Relaxed structures from a DFT study of Si substituting for Sc at the Σ5 (210)[001] symmetric tilt grain boundary in L12 Al3Sc

They can include metastable forms and reference structures, such as a clean host or a free molecule. Learned potentials proposed many of the starting structures, and made any amorphous part.

A periodic cell (Al126Sc41Si), relaxed in r2SCAN with the first 24 atoms held:
168
Lattice="12.2598 0 0 0 9.1379 0 0 0 26.415" pbc="T T T"
Al 2.043 1.541 0.216
Al 6.13 1.541 0.216
Al 10.217 1.541 0.216
Sc 0 8.482 0.871
Sc 4.087 8.482 0.871
Sc 8.173 8.482 0.871
Al 2.043 4.019 1.262
Al 6.13 4.019 1.262
Al 10.217 4.019 1.262
Al 0 2.273 1.929
Al 4.087 2.273 1.929
Al 8.173 2.273 1.929
Al 0 6.841 24.487
Al 4.087 6.841 24.487
Al 8.173 6.841 24.487
Al 2.043 8.588 25.153
Al 6.13 8.588 25.153
Al 10.217 8.588 25.153
Sc 0 3.913 25.544
Sc 4.087 3.913 25.544
Sc 8.173 3.913 25.544
Al 2.043 6.11 26.199
Al 6.13 6.11 26.199
Al 10.217 6.11 26.199
Al 2.043 6.919 2.255
Al 6.131 6.918 2.253
Al 10.221 6.919 2.254
Al 2.043 0.455 2.861
Al 6.13 0.455 2.856
Al 10.218 0.455 2.861
Sc 0 5.021 2.975
Sc 4.086 5.022 2.97
Sc 8.174 5.023 2.969
Al 0 7.786 3.831
Al 4.084 7.786 3.827
Al 8.175 7.786 3.826
Al 2.04 3.191 3.881
Al 6.128 3.19 3.875
Al 10.217 3.191 3.881
Sc 4.085 1.375 4.74
Sc 8.173 1.375 4.74
Sc -0.001 1.374 4.75
Al 2.042 5.915 4.811
Al 6.13 5.917 4.81
Al 10.218 5.915 4.811
Al 6.128 8.671 5.646
Al -0.001 4.098 5.71
Al 4.082 4.102 5.695
Al 8.175 4.102 5.695
Al 2.042 8.672 5.656
Al 10.217 8.673 5.656
Al 2.041 2.267 6.598
Al 6.129 2.267 6.587
Al 10.218 2.267 6.599
Sc -0.001 6.842 6.603
Sc 4.078 6.837 6.601
Sc 8.182 6.837 6.602
Al -0.001 0.438 7.515
Al 4.074 0.434 7.493
Al 8.186 0.436 7.493
Al 6.13 5.022 7.549
Al 2.035 4.997 7.555
Al 10.225 4.996 7.556
Sc 4.098 3.164 8.422
Sc 8.162 3.165 8.422
Al 2.028 7.75 8.424
Al 6.129 7.769 8.383
Al 10.23 7.751 8.425
Sc 0 3.153 8.471
Al 6.13 1.339 9.291
Al 2.053 1.353 9.313
Al 10.208 1.354 9.313
Al -0.001 5.869 9.422
Al 4.063 5.899 9.38
Al 8.194 5.898 9.38
Sc 4.069 8.654 10.236
Sc 8.187 8.655 10.235
Al 2.063 4.087 10.335
Al 6.129 4.118 10.301
Al 10.194 4.088 10.335
Sc -0.001 8.691 10.265
Al 6.127 6.794 10.929
Al 1.96 6.695 11.037
Al 10.295 6.696 11.035
Al 4.15 2.279 11.185
Al 8.108 2.279 11.184
Al 12.257 2.36 11.325
Al 6.128 0.547 11.922
Al 2.052 0.59 11.936
Al 10.206 0.588 11.934
Sc 4.14 5.268 12.319
Sc 8.116 5.268 12.322
Al 2.361 3.043 12.948
Al 9.895 3.041 12.948
Al 6.128 3.037 12.976
Al 6.129 7.617 13.41
Al 2.087 7.677 13.454
Al 10.174 7.674 13.454
Si 12.258 3.489 13.735
Sc 4.093 0.701 14.084
Sc 8.166 0.698 14.085
Sc 12.258 0.692 14.101
Al 1.922 5.18 14.364
Al 10.333 5.177 14.367
Al 6.129 5.15 14.469
Al 4.098 6.909 15.132
Al 8.16 6.906 15.132
Al 12.258 7.002 15.172
Al 1.998 2.292 15.446
Al 10.261 2.293 15.446
Al 6.13 2.253 15.462
Sc 4.047 4.153 16.133
Sc 8.211 4.152 16.136
Al 6.131 8.708 16.062
Al 2.039 8.758 16.096
Al 10.223 8.758 16.096
Sc -0.001 4.204 16.297
Al 4.081 1.391 17.031
Al 8.177 1.391 17.032
Al 0 1.389 17.093
Al 2.047 5.997 17.08
Al 6.13 5.967 17.076
Al 10.213 5.997 17.081
Al 2.053 3.254 18.033
Al 6.13 3.254 18.002
Al 10.206 3.253 18.034
Sc -0.001 7.799 17.992
Sc 4.086 7.789 17.952
Sc 8.172 7.79 17.951
Al 6.13 0.491 18.838
Al 2.044 0.494 18.868
Al 10.215 0.493 18.869
Al 4.087 5.057 18.901
Al 8.17 5.057 18.902
Al 12.258 5.081 18.954
Sc -0.001 2.328 19.833
Sc 4.089 2.316 19.809
Sc 8.169 2.315 19.81
Al 2.049 6.883 19.818
Al 6.128 6.878 19.802
Al 10.207 6.884 19.819
Al -0.001 8.71 20.724
Al 4.092 8.707 20.709
Al 8.168 8.707 20.71
Al 2.048 4.145 20.776
Al 6.129 4.141 20.753
Al 10.208 4.144 20.776
Al 2.046 1.383 21.61
Al 6.129 1.379 21.602
Al 10.212 1.383 21.611
Sc 4.091 5.974 21.666
Sc 8.167 5.974 21.666
Sc 12.258 5.98 21.682
Al 2.046 7.787 22.536
Al 6.128 7.786 22.533
Al 10.21 7.788 22.536
Al 0 3.247 22.596
Al 4.088 3.241 22.586
Al 8.17 3.241 22.586
Sc 0 0.473 23.45
Sc 4.088 0.47 23.447
Sc 8.171 0.471 23.447
Al 2.044 5.042 23.555
Al 6.127 5.04 23.552
Al 10.21 5.042 23.556
Al 2.046 2.368 24.165
Al 6.129 2.367 24.16
Al 10.213 2.368 24.164

A periodic cell (Al126Sc41Si), relaxed in r2SCAN with the first 24 atoms held:
168
Lattice="12.2598 0 0 0 9.1379 0 0 0 26.415" pbc="T T T"
Al 2.043 1.541 0.216
Al 6.13 1.541 0.216
Al 10.217 1.541 0.216
Sc 0 8.482 0.871
Sc 4.087 8.482 0.871
Sc 8.173 8.482 0.871
Al 2.043 4.019 1.262
Al 6.13 4.019 1.262
Al 10.217 4.019 1.262
Al 0 2.273 1.929
Al 4.087 2.273 1.929
Al 8.173 2.273 1.929
Al 0 6.841 24.487
Al 4.087 6.841 24.487
Al 8.173 6.841 24.487
Al 2.043 8.588 25.153
Al 6.13 8.588 25.153
Al 10.217 8.588 25.153
Sc 0 3.913 25.544
Sc 4.087 3.913 25.544
Sc 8.173 3.913 25.544
Al 2.043 6.11 26.199
Al 6.13 6.11 26.199
Al 10.217 6.11 26.199
Al 2.048 6.929 2.253
Al 6.131 6.928 2.255
Al 10.215 6.929 2.252
Al 2.045 0.465 2.859
Al 6.13 0.466 2.867
Al 10.215 0.464 2.861
Sc 0 5.033 2.969
Sc 4.091 5.032 2.971
Sc 8.169 5.032 2.971
Al -0.001 7.803 3.821
Al 4.086 7.801 3.829
Al 8.173 7.801 3.828
Al 2.044 3.206 3.88
Al 6.128 3.203 3.889
Al 10.213 3.205 3.879
Sc -0.001 1.394 4.734
Sc 4.076 1.39 4.757
Sc 8.18 1.39 4.755
Al 2.049 5.934 4.804
Al 6.129 5.932 4.816
Al 10.21 5.934 4.804
Al 4.086 4.117 5.707
Al 8.171 4.118 5.707
Al 12.258 4.114 5.69
Al 2.035 8.691 5.656
Al 6.129 8.701 5.657
Al 10.223 8.691 5.656
Al 2.032 2.291 6.605
Al 6.128 2.295 6.609
Al 10.225 2.291 6.605
Sc -0.001 6.861 6.569
Sc 4.09 6.862 6.6
Sc 8.168 6.862 6.6
Al 4.079 0.468 7.509
Al 8.18 0.467 7.508
Al 2.033 5.043 7.542
Al 10.225 5.042 7.541
Al -0.001 0.447 7.556
Al 6.128 5.027 7.57
Sc -0.001 3.208 8.42
Al 1.997 7.809 8.422
Al 6.128 7.785 8.394
Al 10.259 7.809 8.42
Sc 4.066 3.205 8.469
Sc 8.191 3.205 8.468
Al 1.99 1.351 9.317
Al 6.128 1.392 9.321
Al 10.268 1.35 9.316
Al 12.258 5.987 9.323
Al 4.093 5.933 9.373
Al 8.166 5.933 9.374
Sc 4.1 8.69 10.236
Sc 8.156 8.69 10.235
Al 2.008 4.137 10.33
Al 6.128 4.099 10.347
Al 10.248 4.138 10.328
Al 2.019 6.841 10.927
Al 10.236 6.843 10.927
Al 6.127 6.764 10.957
Al 12.258 2.326 11.198
Al 4.072 2.293 11.274
Al 8.184 2.294 11.274
Al 1.943 0.483 11.833
Al 10.311 0.481 11.833
Al 6.128 0.582 11.942
Si 12.258 7.943 12.063
Sc 4.059 5.193 12.316
Sc 8.198 5.191 12.316
Sc 12.257 5.188 12.309
Al 1.997 2.972 12.985
Al 6.126 3.044 12.981
Al 10.255 2.971 12.986
Al 6.13 7.621 13.417
Al 2.149 7.604 13.479
Al 10.107 7.604 13.478
Sc 4.066 0.688 14.057
Sc 8.192 0.688 14.056
Sc 12.257 0.688 14.105
Al 2.054 5.118 14.459
Al 6.13 5.137 14.451
Al 10.204 5.118 14.457
Al 12.257 6.861 15.131
Al 4.113 6.87 15.159
Al 8.144 6.871 15.161
Al 2.046 2.227 15.467
Al 6.129 2.226 15.452
Al 10.213 2.227 15.467
Al 2.041 8.688 16.071
Al 6.131 8.704 16.074
Al 10.219 8.688 16.071
Sc -0.001 4.118 16.172
Sc 4.09 4.124 16.181
Sc 8.168 4.124 16.181
Al -0.001 1.352 17.049
Al 4.088 1.352 17.032
Al 8.17 1.351 17.031
Al 2.04 5.946 17.085
Al 10.22 5.945 17.084
Al 6.13 5.952 17.086
Al 2.041 3.223 18.021
Al 6.129 3.219 18.015
Al 10.218 3.224 18.021
Sc -0.001 7.757 17.959
Sc 4.082 7.762 17.956
Sc 8.176 7.761 17.956
Al 2.042 0.462 18.86
Al 6.13 0.462 18.852
Al 10.216 0.462 18.86
Al 4.083 5.035 18.913
Al 8.174 5.034 18.914
Al 12.258 5.028 18.915
Sc -0.001 2.29 19.818
Sc 4.086 2.293 19.81
Sc 8.172 2.293 19.81
Al 2.041 6.856 19.811
Al 6.129 6.86 19.809
Al 10.217 6.855 19.811
Al 0 8.684 20.712
Al 4.087 8.687 20.709
Al 8.171 8.687 20.708
Al 2.042 4.121 20.767
Al 6.129 4.122 20.766
Al 10.216 4.121 20.767
Al 2.044 1.361 21.604
Al 6.129 1.362 21.602
Al 10.214 1.362 21.605
Sc -0.001 5.957 21.672
Sc 4.086 5.959 21.669
Sc 8.172 5.959 21.67
Al 2.042 7.771 22.533
Al 6.127 7.774 22.53
Al 10.214 7.771 22.534
Al 4.085 3.228 22.587
Al 8.174 3.228 22.586
Al 12.258 3.227 22.589
Sc 0 0.459 23.442
Sc 4.086 0.46 23.442
Sc 8.172 0.459 23.441
Al 2.041 5.031 23.554
Al 6.127 5.032 23.552
Al 10.213 5.031 23.554
Al 2.042 2.358 24.162
Al 6.13 2.357 24.16
Al 10.215 2.357 24.162

A slab (Al126Sc41Si), relaxed in r2SCAN with the first 24 atoms held:
168
Lattice="12.2598 0 0 0 9.1379 0 0 0 38.92" pbc="T T F"
Al 0.001 6.84 17.536
Al 4.088 6.84 17.536
Al 8.174 6.84 17.536
Al 2.044 8.568 18.208
Al 6.131 8.568 18.208
Al 10.217 8.568 18.208
Sc 0.001 3.914 18.576
Sc 4.088 3.914 18.576
Sc 8.174 3.914 18.576
Al 2.044 6.105 19.265
Al 6.131 6.105 19.265
Al 10.217 6.105 19.265
Al 2.044 1.536 19.653
Al 6.131 1.536 19.653
Al 10.217 1.536 19.653
Sc 0.001 8.483 20.342
Sc 4.088 8.483 20.342
Sc 8.174 8.483 20.342
Al 2.044 3.999 20.71
Al 6.131 3.999 20.71
Al 10.217 3.999 20.71
Al 0.001 2.271 21.382
Al 4.088 2.271 21.382
Al 8.174 2.271 21.382
Al 2.038 7.72 6.491
Al 6.125 7.72 6.491
Al 10.211 7.72 6.492
Sc 4.083 0.463 7.273
Sc 8.169 0.463 7.273
Sc 12.256 0.464 7.273
Al 2.037 5.133 7.479
Al 6.124 5.133 7.479
Al 10.211 5.133 7.479
Al 4.082 6.811 8.111
Al 8.169 6.811 8.111
Al 12.256 6.811 8.111
Al 2.041 2.309 8.267
Al 6.128 2.309 8.268
Al 10.214 2.309 8.267
Al 2.04 8.658 9.119
Al 6.127 8.658 9.119
Al 10.213 8.658 9.119
Sc 4.083 4.13 9.239
Sc 8.17 4.13 9.238
Sc 12.256 4.13 9.238
Al 4.084 1.378 10.037
Al 8.17 1.378 10.037
Al 12.257 1.378 10.037
Al 2.039 5.965 10.127
Al 6.126 5.965 10.127
Al 10.213 5.965 10.127
Al 2.04 3.199 11.014
Al 6.127 3.199 11.014
Al 10.214 3.199 11.014
Sc 4.083 7.788 11.017
Sc 8.17 7.788 11.018
Sc 12.256 7.789 11.018
Al 2.041 0.476 11.905
Al 6.127 0.476 11.905
Al 10.214 0.477 11.906
Al 4.083 5.046 11.952
Al 8.17 5.046 11.952
Al 12.256 5.046 11.952
Sc 4.084 2.299 12.838
Sc 8.171 2.299 12.838
Sc 12.257 2.299 12.838
Al 2.041 6.866 12.859
Al 6.127 6.866 12.859
Al 10.214 6.866 12.859
Al 2.041 4.128 13.799
Al 6.128 4.128 13.8
Al 10.215 4.128 13.799
Al 4.083 8.695 13.765
Al 8.17 8.695 13.765
Al 12.257 8.695 13.765
Al 2.04 1.369 14.644
Al 6.127 1.369 14.644
Al 10.214 1.37 14.644
Sc 4.084 5.964 14.721
Sc 8.171 5.964 14.721
Sc 12.258 5.964 14.72
Al -0.001 3.231 15.618
Al 4.086 3.232 15.619
Al 8.173 3.232 15.619
Al 2.041 7.781 15.586
Al 6.127 7.781 15.585
Al 10.214 7.78 15.586
Sc 0 0.467 16.505
Sc 4.086 0.466 16.506
Sc 8.173 0.466 16.506
Al 2.042 5.037 16.597
Al 6.129 5.036 16.596
Al 10.215 5.037 16.596
Al 2.043 2.369 17.192
Al 6.13 2.369 17.192
Al 10.217 2.368 17.192
Al 2.047 6.946 21.724
Al 6.131 6.943 21.729
Al 10.213 6.944 21.722
Al 2.046 0.475 22.32
Al 6.129 0.471 22.327
Al 10.212 0.471 22.324
Sc 4.094 5.045 22.405
Sc 8.17 5.038 22.412
Sc 12.257 5.044 22.407
Al 2.043 3.213 23.32
Al 6.131 3.213 23.336
Al 10.208 3.212 23.326
Al 4.088 7.808 23.303
Al 8.175 7.803 23.308
Al 12.257 7.814 23.292
Sc 4.09 1.4 24.207
Sc 8.168 1.392 24.209
Sc 12.255 1.402 24.204
Al 6.134 5.946 24.283
Al 10.205 5.947 24.265
Al 2.046 5.955 24.259
Al 4.093 4.138 25.136
Al 12.258 4.141 25.132
Al 2.042 8.702 25.122
Al 6.131 8.694 25.139
Al 10.207 8.71 25.149
Al 8.171 4.125 25.168
Al 2.048 2.292 26.042
Al 10.2 2.301 26.047
Sc 12.247 6.893 26.046
Al 6.143 2.288 26.077
Sc 4.086 6.873 26.101
Sc 8.182 6.869 26.096
Al 4.086 0.467 26.963
Al 8.158 0.459 27.012
Al 12.257 0.467 26.978
Al 6.149 5.043 27.02
Al 10.225 5.049 26.99
Al 2.02 5.063 26.965
Sc 0.03 3.193 27.823
Sc 4.087 3.231 27.843
Al 1.974 7.771 27.915
Sc 8.155 3.212 27.958
Al 6.168 7.764 27.961
Al 10.234 7.758 27.956
Al 10.211 1.368 28.66
Al 6.098 1.322 28.814
Al 2.045 1.387 28.82
Al 4.069 5.931 28.848
Al 8.216 5.949 28.916
Al 0.004 5.961 28.861
Al 2.05 4.156 29.624
Al 10.329 4.198 29.646
Sc 4.015 8.586 29.663
Al 6.087 4.102 29.795
Sc 8.294 8.708 29.849
Sc 12.169 8.831 29.814
Al 4.115 2.196 30.517
Al 10.348 6.717 30.716
Al 1.842 6.844 30.75
Al 6.175 6.845 30.68
Al 0.351 2.482 30.828
Al 7.664 2.164 30.884
Al 10.127 2.014 31.348
Al 5.902 0.396 31.541
Al 2.1 0.511 31.568
Sc 8.256 4.836 31.609
Sc 4.03 5.059 31.565
Si 1.319 4.593 32.094
Al 11.054 4.469 32.328
Al 5.747 3.017 32.529
Al 2.861 2.692 32.797

A slab (Al126Sc41Si), relaxed in r2SCAN with the first 24 atoms held:
168
Lattice="12.2598 0 0 0 9.1379 0 0 0 38.92" pbc="T T F"
Al 0.001 6.84 17.536
Al 4.088 6.84 17.536
Al 8.174 6.84 17.536
Al 2.044 8.568 18.208
Al 6.131 8.568 18.208
Al 10.217 8.568 18.208
Sc 0.001 3.914 18.576
Sc 4.088 3.914 18.576
Sc 8.174 3.914 18.576
Al 2.044 6.105 19.265
Al 6.131 6.105 19.265
Al 10.217 6.105 19.265
Al 2.044 1.536 19.653
Al 6.131 1.536 19.653
Al 10.217 1.536 19.653
Sc 0.001 8.483 20.342
Sc 4.088 8.483 20.342
Sc 8.174 8.483 20.342
Al 2.044 3.999 20.71
Al 6.131 3.999 20.71
Al 10.217 3.999 20.71
Al 0.001 2.271 21.382
Al 4.088 2.271 21.382
Al 8.174 2.271 21.382
Al 2.038 7.72 6.491
Al 6.125 7.72 6.491
Al 10.211 7.72 6.491
Sc 4.082 0.464 7.272
Sc 8.169 0.464 7.272
Sc 12.256 0.464 7.272
Al 2.037 5.133 7.479
Al 6.124 5.133 7.479
Al 10.211 5.133 7.479
Al 4.082 6.811 8.111
Al 8.169 6.811 8.111
Al 12.255 6.811 8.111
Al 2.041 2.31 8.267
Al 6.128 2.31 8.266
Al 10.214 2.31 8.267
Al 2.04 8.658 9.119
Al 6.126 8.658 9.118
Al 10.213 8.658 9.118
Sc 4.083 4.13 9.238
Sc 8.169 4.13 9.238
Sc 12.256 4.13 9.238
Al 4.083 1.379 10.036
Al 8.17 1.379 10.036
Al 12.256 1.379 10.036
Al 2.039 5.966 10.127
Al 6.126 5.966 10.127
Al 10.212 5.966 10.127
Al 2.04 3.199 11.014
Al 6.127 3.199 11.013
Al 10.213 3.199 11.014
Sc 4.083 7.789 11.017
Sc 8.169 7.789 11.017
Sc 12.256 7.789 11.017
Al 2.041 0.477 11.905
Al 6.127 0.477 11.905
Al 10.214 0.477 11.905
Al 4.083 5.046 11.951
Al 8.17 5.046 11.951
Al 12.256 5.046 11.951
Sc 4.084 2.299 12.838
Sc 8.17 2.299 12.838
Sc 12.257 2.299 12.837
Al 2.041 6.866 12.858
Al 6.128 6.866 12.858
Al 10.214 6.866 12.858
Al 2.041 4.128 13.798
Al 6.128 4.129 13.798
Al 10.214 4.128 13.798
Al 4.084 8.695 13.765
Al 8.17 8.696 13.765
Al 12.257 8.695 13.764
Al 2.04 1.37 14.644
Al 6.127 1.369 14.644
Al 10.214 1.37 14.644
Sc 4.085 5.964 14.72
Sc 8.171 5.965 14.72
Sc 12.258 5.964 14.721
Al -0.001 3.231 15.618
Al 4.085 3.232 15.618
Al 8.173 3.232 15.618
Al 2.041 7.78 15.586
Al 6.127 7.781 15.586
Al 10.214 7.78 15.586
Sc 0 0.465 16.504
Sc 4.087 0.467 16.506
Sc 8.173 0.467 16.506
Al 2.043 5.036 16.596
Al 6.129 5.038 16.596
Al 10.215 5.036 16.596
Al 2.043 2.369 17.191
Al 6.13 2.37 17.191
Al 10.218 2.369 17.191
Al 2.046 6.946 21.725
Al 6.13 6.943 21.729
Al 10.213 6.945 21.725
Al 2.046 0.472 22.321
Al 6.129 0.472 22.33
Al 10.213 0.471 22.322
Sc 0 5.044 22.405
Sc 4.092 5.041 22.409
Sc 8.168 5.041 22.411
Al 2.046 3.217 23.329
Al 6.127 3.215 23.341
Al 10.208 3.217 23.33
Al -0.001 7.811 23.296
Al 4.085 7.805 23.305
Al 8.173 7.806 23.305
Sc 4.077 1.396 24.212
Sc 8.178 1.396 24.212
Sc 12.258 1.408 24.181
Al 6.128 5.942 24.285
Al 2.047 5.952 24.27
Al 10.209 5.951 24.27
Al -0.001 4.138 25.133
Al 2.029 8.704 25.138
Al 6.128 8.704 25.131
Al 10.227 8.705 25.138
Al 4.087 4.131 25.158
Al 8.168 4.132 25.159
Al 2.038 2.295 26.061
Al 6.128 2.306 26.072
Al 10.217 2.294 26.061
Sc 4.085 6.875 26.089
Sc 8.171 6.875 26.089
Sc 12.258 6.872 26.054
Al 4.076 0.481 26.981
Al 8.177 0.481 26.982
Al 12.256 0.471 27.001
Al 6.129 5.045 27.027
Al 2.036 5.069 27.005
Al 10.221 5.072 27.005
Sc 12.256 3.255 27.823
Sc 4.064 3.228 27.92
Sc 8.191 3.229 27.92
Al 6.129 7.77 27.913
Al 1.975 7.813 27.958
Al 10.281 7.813 27.959
Al 1.976 1.371 28.784
Al 6.128 1.399 28.796
Al 10.278 1.369 28.784
Al 4.093 5.952 28.884
Al 8.163 5.954 28.884
Al 12.257 6.044 28.861
Sc 4.082 8.691 29.69
Sc 8.172 8.692 29.691
Al 1.996 4.138 29.771
Al 6.127 4.062 29.82
Al 10.259 4.136 29.773
Al 12.257 2.328 30.577
Al 6.127 6.844 30.649
Al 1.997 6.931 30.644
Al 10.258 6.931 30.642
Al 4.038 2.197 30.838
Al 8.215 2.195 30.84
Al 1.794 0.435 31.352
Al 10.457 0.436 31.354
Al 6.125 0.569 31.437
Sc 4.019 4.981 31.63
Sc 8.233 4.98 31.635
Sc 12.258 5.112 31.687
Si 12.257 7.824 32.056
Al 1.927 3.069 32.374
Al 10.325 3.067 32.374
Al 6.124 3.158 32.42

A slab (Al126Sc41Si), relaxed in r2SCAN with the first 24 atoms held:
168
Lattice="12.2598 0 0 0 9.1379 0 0 0 38.92" pbc="T T F"
Al 0.001 6.84 17.536
Al 4.088 6.84 17.536
Al 8.174 6.84 17.536
Al 2.044 8.568 18.208
Al 6.131 8.568 18.208
Al 10.217 8.568 18.208
Sc 0.001 3.914 18.576
Sc 4.088 3.914 18.576
Sc 8.174 3.914 18.576
Al 2.044 6.105 19.265
Al 6.131 6.105 19.265
Al 10.217 6.105 19.265
Al 2.044 1.536 19.653
Al 6.131 1.536 19.653
Al 10.217 1.536 19.653
Sc 0.001 8.483 20.342
Sc 4.088 8.483 20.342
Sc 8.174 8.483 20.342
Al 2.044 3.999 20.71
Al 6.131 3.999 20.71
Al 10.217 3.999 20.71
Al 0.001 2.271 21.382
Al 4.088 2.271 21.382
Al 8.174 2.271 21.382
Al 2.038 7.72 6.491
Al 6.125 7.72 6.491
Al 10.211 7.72 6.491
Sc 4.083 0.464 7.272
Sc 8.169 0.464 7.272
Sc 12.256 0.464 7.272
Al 2.037 5.133 7.479
Al 6.124 5.133 7.479
Al 10.211 5.134 7.479
Al 4.082 6.811 8.111
Al 8.169 6.811 8.111
Al 12.256 6.811 8.111
Al 2.041 2.31 8.267
Al 6.128 2.31 8.267
Al 10.214 2.31 8.267
Al 2.04 8.658 9.119
Al 6.127 8.658 9.119
Al 10.213 8.659 9.119
Sc 4.083 4.13 9.238
Sc 8.17 4.13 9.238
Sc 12.256 4.13 9.238
Al 4.083 1.379 10.036
Al 8.17 1.379 10.036
Al 12.257 1.379 10.036
Al 2.039 5.966 10.127
Al 6.126 5.966 10.127
Al 10.213 5.966 10.126
Al 2.041 3.199 11.014
Al 6.127 3.199 11.014
Al 10.214 3.199 11.014
Sc 4.083 7.789 11.017
Sc 8.17 7.789 11.017
Sc 12.256 7.789 11.017
Al 2.041 0.477 11.905
Al 6.127 0.477 11.905
Al 10.214 0.477 11.905
Al 4.083 5.047 11.952
Al 8.17 5.047 11.951
Al 12.256 5.047 11.951
Sc 4.084 2.3 12.838
Sc 8.171 2.3 12.838
Sc 12.257 2.3 12.838
Al 2.041 6.867 12.859
Al 6.128 6.867 12.859
Al 10.214 6.867 12.858
Al 2.041 4.129 13.799
Al 6.128 4.129 13.799
Al 10.215 4.129 13.799
Al 4.084 8.696 13.765
Al 8.17 8.696 13.765
Al 12.258 8.696 13.765
Al 2.04 1.37 14.644
Al 6.127 1.37 14.644
Al 10.214 1.371 14.644
Sc 4.085 5.965 14.721
Sc 8.171 5.965 14.721
Sc 12.258 5.965 14.721
Al -0.001 3.232 15.618
Al 4.086 3.232 15.619
Al 8.173 3.232 15.619
Al 2.041 7.781 15.586
Al 6.127 7.781 15.585
Al 10.214 7.781 15.586
Sc 0 0.467 16.506
Sc 4.087 0.467 16.506
Sc 8.173 0.467 16.505
Al 2.043 5.037 16.597
Al 6.129 5.036 16.596
Al 10.215 5.037 16.596
Al 2.043 2.369 17.191
Al 6.131 2.369 17.192
Al 10.217 2.369 17.192
Al 2.047 6.941 21.725
Al 6.129 6.939 21.727
Al 10.215 6.94 21.724
Al 2.046 0.47 22.322
Al 6.128 0.467 22.325
Al 10.213 0.469 22.322
Sc -0.001 5.04 22.412
Sc 4.091 5.038 22.409
Sc 8.169 5.036 22.412
Al 2.044 3.213 23.328
Al 6.128 3.21 23.336
Al 10.21 3.211 23.326
Al 0.002 7.808 23.294
Al 4.087 7.802 23.303
Al 8.171 7.801 23.302
Sc -0.001 1.4 24.203
Sc 4.088 1.396 24.207
Sc 8.168 1.393 24.203
Al 2.046 5.941 24.268
Al 6.128 5.939 24.28
Al 10.21 5.941 24.269
Al 4.085 4.13 25.148
Al 12.253 4.136 25.146
Al 2.047 8.698 25.122
Al 6.128 8.693 25.133
Al 10.209 8.697 25.119
Al 8.174 4.125 25.161
Al 2.049 2.297 26.056
Al 6.137 2.285 26.074
Al 10.204 2.295 26.053
Sc 4.082 6.864 26.099
Sc 8.176 6.862 26.085
Sc 12.255 6.882 26.057
Al 4.095 0.469 26.972
Al 8.165 0.463 26.983
Al 12.257 0.473 26.951
Al 2.026 5.042 26.998
Al 6.135 5.038 27.017
Al 10.225 5.041 27.016
Sc 0.002 3.188 27.858
Sc 4.088 3.215 27.877
Sc 8.17 3.213 27.928
Al 10.224 7.748 27.907
Al 2.018 7.751 27.899
Al 6.136 7.758 27.929
Al 10.209 1.383 28.744
Al 2.046 1.407 28.838
Al 6.137 1.372 28.821
Al 4.062 5.921 28.888
Al 8.185 5.936 28.889
Al 12.257 5.915 28.914
Al 2.016 4.074 29.728
Al 10.25 4.076 29.738
Sc 4.043 8.643 29.684
Sc 8.212 8.67 29.732
Sc 12.252 8.736 29.652
Al 6.123 4.073 29.796
Al 4.146 2.2 30.649
Al 1.932 6.846 30.723
Al 10.303 6.81 30.675
Al 6.129 6.86 30.672
Al 0.042 2.399 30.798
Al 8.146 2.199 30.852
Al 10.291 0.593 31.387
Al 1.985 0.501 31.493
Al 6.085 0.506 31.451
Sc 4.058 4.982 31.615
Sc 8.187 5.008 31.623
Si 1.209 4.829 32.111
Al 10.962 4.56 32.304
Al 6.079 3.082 32.411
Al 2.444 2.78 32.575
